Relaxed structures from a DFT study of Co on Ge's site at the 90° Shockley partial in Ge (Fd-3m)

They can include metastable forms and reference structures, such as a clean host or a free molecule. Learned potentials proposed many of the starting structures, and made any amorphous part.

The defect in the dipole's cell (CoGe575, charge -1, net moment 2 μB), relaxed in r2SCAN:
576
Lattice="19.6782 -19.7375 0.0104 21.9969 19.7375 -0.0297 0 0 16.0607" pbc="T T T"
Ge 20.505 -16.857 0.015
Ge 22.787 -16.021 0.013
Ge 15.742 -13.56 0.01
Ge 22.697 -13.562 0.009
Ge 18.059 -12.735 0.012
Ge 24.975 -12.696 0.006
Ge 11.013 -10.298 0.012
Ge 18.026 -10.267 0.009
Ge 24.948 -10.254 0.003
Ge 20.347 -9.449 0.007
Ge 20.379 -6.986 0.008
Ge 27.266 -6.997 -0.006
Ge 15.734 -6.158 0.002
Ge 22.703 -6.163 0.005
Ge 29.573 -6.202 0.013
Ge 8.613 -6.149 0.008
Ge 29.6 -3.761 0.028
Ge 36.293 -3.773 -0.007
Ge 15.837 -3.688 0.002
Ge 22.81 -3.701 0.005
Ge 3.825 -2.881 0.021
Ge 18.21 -2.878 0.002
Ge 25.14 -2.878 -0.001
Ge 18.528 -0.425 0.009
Ge 1.123 0.413 0.035
Ge 20.864 0.416 -0.009
Ge 35.532 2.841 0.003
Ge 7.676 2.916 -0.005
Ge 21.163 2.869 0.002
Ge 14.362 3.02 0.017
Ge 23.515 3.693 0.004
Ge 37.835 3.711 -0.013
Ge 16.665 3.767 0.004
Ge 30.671 6.057 0.015
Ge 16.724 6.204 0.007
Ge 23.618 6.156 -0.001
Ge 33.009 6.935 -0.012
Ge 19.03 7.008 -0.001
Ge 25.964 6.96 0.004
Ge 25.987 9.431 -0.002
Ge 12.158 9.46 -0.013
Ge 19.046 9.457 0.002
Ge 28.321 10.249 0.009
Ge 14.455 10.266 0.023
Ge 21.351 10.281 -0.007
Ge 21.311 12.739 -0.008
Ge 28.291 12.729 -0.005
Ge 16.707 13.526 -0.01
Ge 23.618 13.561 -0.011
Ge 23.518 16.022 -0.011
Ge 18.875 16.838 -0.01
Ge 31.885 -2.927 0.138
Ge 3.491 -0.417 0.083
Ge 7.95 0.447 0.072
Ge 30.682 3.545 0.081
Ge 14.422 12.701 0.058
Ge 13.927 0.642 0.275
Ge 32.284 -0.515 0.621
Ge 11.607 0.648 1.305
Ge 34.654 -0.581 1.754
Ge 11.046 3.001 1.841
Ge 12.199 -6.085 1.942
Ge 12.234 -3.579 1.875
Ge 24.356 0.395 1.939
Ge 8.718 7.068 1.938
Ge 17.045 -16.851 2.02
Ge 19.34 -16.017 2.024
Ge 19.237 -13.559 2.018
Ge 26.127 -13.528 1.999
Ge 14.523 -12.778 2.017
Ge 21.539 -12.734 2.015
Ge 14.514 -10.287 2.009
Ge 21.504 -10.277 2.012
Ge 28.378 -10.247 1.983
Ge 16.849 -9.456 2.019
Ge 30.691 -9.49 2.003
Ge 9.842 -9.444 2.023
Ge 23.807 -9.443 2.013
Ge 30.678 -7.07 2.011
Ge 16.881 -6.978 2.021
Ge 23.835 -6.993 2.012
Ge 9.845 -6.933 2.011
Ge 19.225 -6.166 2.017
Ge 26.143 -6.176 2.004
Ge 5.031 -3.694 2.034
Ge 19.333 -3.699 2.021
Ge 26.23 -3.728 2.006
Ge 35.171 -2.969 2.008
Ge 21.681 -2.874 2.01
Ge 28.533 -2.928 2.043
Ge 7.353 -2.83 2.043
Ge 14.68 -2.817 1.987
Ge 29.058 -0.52 2.007
Ge 21.979 -0.42 1.99
Ge 17.497 0.424 2.039
Ge 39.353 0.42 1.99
Ge 24.681 2.849 1.994
Ge 4.266 2.884 2.014
Ge 17.725 2.882 2.015
Ge 27.085 3.617 1.99
Ge 34.204 3.576 1.993
Ge 20.049 3.704 2.011
Ge 6.511 3.767 1.98
Ge 13.276 3.899 1.997
Ge 27.144 6.103 1.995
Ge 34.188 6.078 1.989
Ge 20.151 6.162 2.006
Ge 13.302 6.304 2.01
Ge 29.507 6.898 2.033
Ge 15.61 7.041 2.014
Ge 22.473 6.99 2.004
Ge 29.515 9.408 2.012
Ge 15.608 9.47 2.024
Ge 22.501 9.453 2.003
Ge 17.901 10.287 2.008
Ge 24.825 10.272 2.001
Ge 17.856 12.733 2.007
Ge 24.794 12.74 2
Ge 20.146 13.558 2
Ge 27.116 13.573 2.001
Ge 20.04 16.01 1.993
Ge 22.321 16.846 1.992
Ge 22.005 19.309 2.003
Ge 32.952 -6.241 2.091
Ge 15.181 -0.385 2.085
Ge 4.667 0.432 2.089
Ge 31.868 2.59 2.067
Ge 32.906 -3.808 2.159
Ge 7.083 -0.358 2.197
Co 31.205 0.34 2.467
Ge 11.743 -0.358 3.609
Ge 35.73 0.362 3.83
Ge 11.13 -2.767 3.909
Ge 38.151 -0.432 3.937
Ge 27.728 0.324 3.903
Ge 9.89 3.854 3.862
Ge 9.876 6.278 3.921
Ge 20.514 -16.852 4.031
Ge 22.793 -16.012 4.032
Ge 15.733 -13.582 4.02
Ge 22.694 -13.56 4.023
Ge 18.052 -12.75 4.024
Ge 24.981 -12.728 4.017
Ge 11.009 -10.313 4.026
Ge 18.025 -10.283 4.021
Ge 24.943 -10.284 4.016
Ge 20.346 -9.46 4.02
Ge 27.235 -9.462 3.999
Ge 13.336 -9.432 4.007
Ge 20.379 -6.998 4.019
Ge 27.24 -7.034 4.012
Ge 13.352 -6.927 3.985
Ge 29.55 -6.295 4.02
Ge 22.699 -6.167 4.017
Ge 8.683 -6.061 4.029
Ge 15.715 -6.131 4.027
Ge 29.573 -3.89 4.028
Ge 22.805 -3.71 4.014
Ge 36.305 -3.749 4.031
Ge 15.791 -3.648 4.034
Ge 8.669 -3.538 4.023
Ge 3.795 -2.892 4.03
Ge 18.186 -2.863 4.03
Ge 25.125 -2.886 4.008
Ge 3.471 -0.427 4.037
Ge 25.39 -0.434 3.972
Ge 1.142 0.422 4.011
Ge 20.881 0.414 4.032
Ge 28.203 2.761 4.026
Ge 35.494 2.837 3.974
Ge 14.298 2.908 3.981
Ge 21.176 2.869 4.013
Ge 7.624 3.015 4.014
Ge 16.611 3.714 4.018
Ge 23.529 3.69 3.999
Ge 37.815 3.686 3.993
Ge 16.701 6.168 4.019
Ge 23.631 6.158 4.004
Ge 33.001 6.913 4.004
Ge 19.012 6.985 4.011
Ge 25.98 6.965 3.997
Ge 12.163 7.074 4.014
Ge 19.035 9.438 4.009
Ge 26.007 9.447 4.001
Ge 12.153 9.493 4.021
Ge 14.461 10.263 4.035
Ge 21.34 10.269 4.01
Ge 28.346 10.282 4.008
Ge 21.301 12.727 4.007
Ge 28.339 12.781 4.003
Ge 16.706 13.542 4.018
Ge 23.606 13.55 4.004
Ge 23.497 16.008 3.998
Ge 18.881 16.854 3.995
Ge 18.507 -0.409 4.086
Ge 14.038 0.446 4.064
Ge 30.666 3.468 4.075
Ge 30.665 6.01 4.052
Ge 14.434 12.689 4.062
Ge 31.776 -2.92 4.182
Ge 8.051 0.626 4.3
Ge 31.164 -0.534 4.687
Ge 10.361 0.639 5.343
Ge 28.907 -0.647 5.793
Ge 39.338 0.408 5.943
Ge 10.926 2.981 5.87
Ge 17.021 -16.864 6.033
Ge 19.323 -16.031 6.038
Ge 19.227 -13.57 6.035
Ge 26.126 -13.512 6.039
Ge 14.552 -12.745 6.026
Ge 21.531 -12.745 6.033
Ge 14.529 -10.266 6.013
Ge 21.494 -10.288 6.031
Ge 28.387 -10.258 6.001
Ge 9.839 -9.452 6.033
Ge 23.797 -9.46 6.023
Ge 30.687 -9.46 6.038
Ge 16.861 -9.448 6.025
Ge 16.893 -6.978 6.022
Ge 23.816 -7.013 6.025
Ge 30.681 -7.04 6.047
Ge 9.844 -6.945 6.032
Ge 19.234 -6.167 6.025
Ge 26.119 -6.207 6.019
Ge 12.192 -6.094 6.009
Ge 26.181 -3.773 6.022
Ge 5.013 -3.716 6.026
Ge 19.345 -3.705 6.024
Ge 12.221 -3.59 5.985
Ge 28.479 -3.024 6.012
Ge 21.692 -2.875 6.022
Ge 35.159 -2.91 6.03
Ge 7.315 -2.827 6.018
Ge 22 -0.423 6.029
Ge 34.866 -0.443 5.96
Ge 24.34 0.412 6
Ge 4.272 2.897 6.028
Ge 17.712 2.875 6.028
Ge 24.654 2.865 6.015
Ge 13.237 3.743 5.998
Ge 20.046 3.697 6.017
Ge 27.035 3.66 6.001
Ge 34.308 3.655 6.02
Ge 6.522 3.79 6.043
Ge 27.124 6.133 6.013
Ge 34.231 6.132 6.009
Ge 13.27 6.189 6.005
Ge 20.148 6.159 6.018
Ge 29.484 6.926 6.027
Ge 8.735 7.046 5.957
Ge 15.576 6.997 6.025
Ge 22.475 6.979 6.013
Ge 15.591 9.439 6.038
Ge 22.501 9.442 6.014
Ge 29.505 9.425 6.017
Ge 17.893 10.255 6.016
Ge 24.825 10.257 6.011
Ge 17.86 12.7 6.01
Ge 24.788 12.726 6.008
Ge 20.142 13.558 6.011
Ge 27.107 13.554 6.008
Ge 20.045 16.016 6.005
Ge 22.33 16.849 6.006
Ge 22.029 19.317 5.982
Ge 32.972 -6.245 6.08
Ge 32.935 -3.819 6.122
Ge 14.634 -2.815 6.068
Ge 6.803 -0.388 6.128
Ge 4.499 0.429 6.067
Ge 17.326 0.43 6.096
Ge 31.993 2.768 6.128
Ge 14.899 -0.347 6.203
Ge 32.574 0.349 6.452
Ge 10.229 -0.391 7.622
Ge 10.85 -2.805 7.916
Ge 27.924 0.334 7.865
Ge 36.027 0.378 7.929
Ge 9.892 3.84 7.912
Ge 20.508 -16.857 8.045
Ge 22.788 -16.02 8.044
Ge 15.737 -13.567 8.04
Ge 22.698 -13.562 8.04
Ge 18.055 -12.738 8.043
Ge 24.977 -12.695 8.038
Ge 11.009 -10.304 8.044
Ge 18.023 -10.271 8.039
Ge 24.95 -10.253 8.034
Ge 13.345 -9.458 8.023
Ge 20.345 -9.451 8.038
Ge 27.251 -9.434 8.009
Ge 13.378 -6.969 8
Ge 20.376 -6.988 8.038
Ge 27.27 -6.994 8.025
Ge 15.732 -6.16 8.032
Ge 22.7 -6.164 8.034
Ge 29.577 -6.192 8.049
Ge 8.611 -6.149 8.037
Ge 36.314 -3.791 8.009
Ge 8.526 -3.672 8.027
Ge 15.836 -3.69 8.033
Ge 22.805 -3.702 8.036
Ge 3.824 -2.883 8.049
Ge 18.209 -2.878 8.032
Ge 25.136 -2.88 8.026
Ge 18.53 -0.425 8.038
Ge 25.51 -0.433 7.966
Ge 38.333 -0.434 7.989
Ge 20.867 0.416 8.017
Ge 28.212 2.801 7.987
Ge 35.524 2.818 8.028
Ge 7.676 2.915 8.025
Ge 21.163 2.869 8.03
Ge 14.363 3.019 8.046
Ge 23.514 3.694 8.024
Ge 37.826 3.704 8.025
Ge 16.666 3.768 8.033
Ge 30.652 6.074 8.036
Ge 16.724 6.206 8.034
Ge 23.618 6.156 8.025
Ge 9.868 6.262 7.965
Ge 33 6.927 8.014
Ge 12.167 7.037 8.008
Ge 19.031 7.009 8.027
Ge 25.964 6.96 8.024
Ge 25.987 9.431 8.024
Ge 12.161 9.457 8.016
Ge 19.046 9.458 8.028
Ge 28.322 10.244 8.029
Ge 14.457 10.263 8.048
Ge 21.352 10.28 8.022
Ge 21.311 12.738 8.019
Ge 28.291 12.726 8.02
Ge 16.717 13.512 8.014
Ge 23.618 13.559 8.018
Ge 23.517 16.02 8.015
Ge 18.888 16.836 8.015
Ge 29.609 -3.748 8.055
Ge 3.492 -0.418 8.111
Ge 1.125 0.412 8.061
Ge 7.949 0.446 8.103
Ge 30.628 3.573 8.053
Ge 14.428 12.697 8.078
Ge 31.918 -2.98 8.18
Ge 13.93 0.641 8.305
Ge 32.486 -0.644 8.728
Ge 11.608 0.648 9.334
Ge 34.791 -0.629 9.77
Ge 12.234 -3.578 9.905
Ge 11.047 3.001 9.871
Ge 17.049 -16.854 10.05
Ge 19.238 -13.559 10.047
Ge 26.127 -13.53 10.029
Ge 14.506 -12.798 10.047
Ge 21.54 -12.733 10.045
Ge 14.503 -10.301 10.039
Ge 21.505 -10.275 10.041
Ge 28.379 -10.251 10.013
Ge 16.842 -9.465 10.049
Ge 30.692 -9.496 10.032
Ge 23.808 -9.44 10.043
Ge 30.683 -7.079 10.039
Ge 23.835 -6.988 10.041
Ge 9.844 -6.931 10.04
Ge 19.221 -6.17 10.048
Ge 26.145 -6.17 10.033
Ge 12.198 -6.084 9.972
Ge 26.234 -3.717 10.036
Ge 35.219 -3.02 10.041
Ge 21.676 -2.876 10.041
Ge 14.68 -2.816 10.018
Ge 28.795 -0.454 9.994
Ge 21.968 -0.42 10.025
Ge 24.338 0.403 9.976
Ge 39.368 0.419 10.018
Ge 4.267 2.883 10.045
Ge 17.727 2.883 10.045
Ge 24.665 2.856 10.026
Ge 34.173 3.524 10.026
Ge 27.061 3.637 10.02
Ge 20.052 3.705 10.041
Ge 6.511 3.765 10.01
Ge 13.277 3.897 10.027
Ge 34.161 6.047 10.02
Ge 27.134 6.119 10.027
Ge 20.152 6.163 10.037
Ge 13.303 6.303 10.04
Ge 15.611 7.04 10.043
Ge 22.475 6.988 10.034
Ge 8.719 7.065 9.968
Ge 29.509 9.419 10.04
Ge 22.502 9.452 10.034
Ge 17.904 10.283 10.038
Ge 24.826 10.269 10.031
Ge 17.861 12.727 10.036
Ge 24.794 12.738 10.03
Ge 20.15 13.555 10.03
Ge 27.116 13.57 10.03
Ge 20.045 16.006 10.022
Ge 22.325 16.844 10.023
Ge 22.015 19.307 10.033
Ge 19.343 -16.017 10.054
Ge 9.84 -9.441 10.052
Ge 16.876 -6.984 10.052
Ge 32.969 -6.281 10.129
Ge 5.029 -3.696 10.063
Ge 19.328 -3.702 10.052
Ge 28.547 -2.917 10.072
Ge 7.352 -2.831 10.073
Ge 15.184 -0.384 10.116
Ge 4.663 0.43 10.12
Ge 17.501 0.425 10.07
Ge 31.709 2.758 10.133
Ge 29.495 6.916 10.06
Ge 15.61 9.469 10.053
Ge 32.953 -3.86 10.184
Ge 7.08 -0.36 10.227
Ge 31.088 0.352 10.436
Ge 11.744 -0.358 11.638
Ge 11.13 -2.766 11.94
Ge 35.769 0.355 11.864
Ge 9.89 3.852 11.892
Ge 15.731 -13.584 12.049
Ge 24.98 -12.73 12.047
Ge 24.941 -10.287 12.045
Ge 20.345 -9.461 12.049
Ge 27.233 -9.468 12.028
Ge 13.336 -9.43 12.037
Ge 20.378 -6.998 12.049
Ge 27.234 -7.041 12.04
Ge 13.352 -6.925 12.015
Ge 29.543 -6.31 12.042
Ge 22.698 -6.167 12.047
Ge 22.802 -3.709 12.044
Ge 25.124 -2.886 12.04
Ge 25.355 -0.429 12.021
Ge 38.176 -0.436 11.969
Ge 1.138 0.419 12.048
Ge 27.672 0.372 11.984
Ge 35.492 2.826 12.007
Ge 14.299 2.909 12.012
Ge 21.176 2.871 12.048
Ge 7.624 3.013 12.044
Ge 16.612 3.714 12.048
Ge 23.53 3.691 12.041
Ge 37.813 3.685 12.017
Ge 16.702 6.169 12.05
Ge 23.63 6.16 12.039
Ge 9.876 6.275 11.951
Ge 33.002 6.921 12.038
Ge 19.013 6.986 12.044
Ge 25.978 6.966 12.038
Ge 12.164 7.07 12.044
Ge 19.036 9.439 12.043
Ge 26.006 9.448 12.037
Ge 21.341 10.268 12.042
Ge 28.345 10.284 12.043
Ge 21.302 12.727 12.04
Ge 28.338 12.783 12.035
Ge 23.606 13.548 12.036
Ge 23.496 16.007 12.032
Ge 18.895 16.848 12.03
Ge 20.516 -16.854 12.061
Ge 22.794 -16.013 12.061
Ge 22.693 -13.562 12.053
Ge 18.051 -12.751 12.052
Ge 11.009 -10.307 12.055
Ge 18.024 -10.284 12.05
Ge 8.682 -6.06 12.059
Ge 15.715 -6.13 12.057
Ge 29.565 -3.906 12.056
Ge 36.327 -3.77 12.076
Ge 15.79 -3.648 12.065
Ge 8.668 -3.537 12.053
Ge 3.795 -2.893 12.062
Ge 18.185 -2.862 12.061
Ge 3.468 -0.428 12.071
Ge 18.508 -0.408 12.121
Ge 14.039 0.446 12.094
Ge 20.884 0.415 12.072
Ge 28.171 2.805 12.069
Ge 30.647 6.077 12.102
Ge 12.155 9.488 12.051
Ge 14.466 10.25 12.072
Ge 14.445 12.673 12.106
Ge 16.716 13.526 12.056
Ge 31.794 -3.007 12.199
Ge 30.614 3.575 12.168
Ge 8.05 0.624 12.331
Ge 31.221 -0.657 12.722
Ge 10.361 0.638 13.373
Ge 28.923 -0.648 13.801
Ge 10.925 2.98 13.901
Ge 14.531 -10.262 14.042
Ge 28.386 -10.26 14.03
Ge 26.121 -6.206 14.047
Ge 12.192 -6.092 14.039
Ge 12.221 -3.589 14.015
Ge 28.484 -3.029 14.039
Ge 7.315 -2.827 14.05
Ge 34.894 -0.447 13.984
Ge 39.326 0.406 13.991
Ge 13.236 3.743 14.029
Ge 34.317 3.666 14.049
Ge 34.236 6.141 14.041
Ge 13.27 6.189 14.037
Ge 8.735 7.045 13.986
Ge 22.474 6.979 14.048
Ge 22.501 9.443 14.047
Ge 24.825 10.258 14.045
Ge 24.788 12.727 14.041
Ge 20.142 13.558 14.046
Ge 27.107 13.554 14.042
Ge 20.046 16.017 14.046
Ge 22.33 16.849 14.042
Ge 22.021 19.316 14.022
Ge 17.021 -16.863 14.061
Ge 19.324 -16.031 14.064
Ge 19.227 -13.57 14.063
Ge 26.125 -13.513 14.069
Ge 14.557 -12.741 14.055
Ge 21.531 -12.745 14.062
Ge 21.494 -10.287 14.06
Ge 23.797 -9.46 14.052
Ge 30.687 -9.464 14.065
Ge 9.84 -9.448 14.065
Ge 16.863 -9.446 14.055
Ge 16.894 -6.976 14.052
Ge 23.817 -7.012 14.055
Ge 30.679 -7.044 14.073
Ge 9.844 -6.942 14.062
Ge 32.972 -6.253 14.118
Ge 19.235 -6.166 14.055
Ge 26.181 -3.77 14.052
Ge 5.013 -3.716 14.059
Ge 19.345 -3.704 14.055
Ge 21.693 -2.874 14.055
Ge 35.155 -2.915 14.056
Ge 14.634 -2.814 14.098
Ge 22.005 -0.422 14.072
Ge 4.499 0.428 14.099
Ge 17.324 0.431 14.127
Ge 24.35 0.412 14.066
Ge 4.272 2.896 14.059
Ge 17.711 2.876 14.059
Ge 24.657 2.865 14.06
Ge 20.045 3.697 14.052
Ge 27.039 3.658 14.075
Ge 6.522 3.789 14.073
Ge 27.125 6.134 14.058
Ge 20.148 6.16 14.051
Ge 29.479 6.944 14.088
Ge 15.576 6.994 14.059
Ge 15.592 9.435 14.077
Ge 29.503 9.437 14.061
Ge 17.894 10.254 14.053
Ge 17.86 12.699 14.054
Ge 32.931 -3.827 14.175
Ge 6.803 -0.388 14.16
Ge 14.898 -0.346 14.234
Ge 31.993 2.806 14.151
Ge 32.613 0.393 14.396
Ge 10.23 -0.391 15.652
Ge 10.851 -2.805 15.947
Ge 9.892 3.841 15.942
Ge 27.249 -9.436 16.038
Ge 13.38 -6.965 16.03
Ge 25.571 -0.439 16.01
Ge 38.296 -0.435 16.035
Ge 28.035 0.287 15.967
Ge 35.978 0.387 15.995
Ge 28.263 2.769 16.033
Ge 9.868 6.263 15.996
Ge 12.166 7.039 16.04
Ge 13.349 -9.453 16.053
Ge 8.527 -3.672 16.058
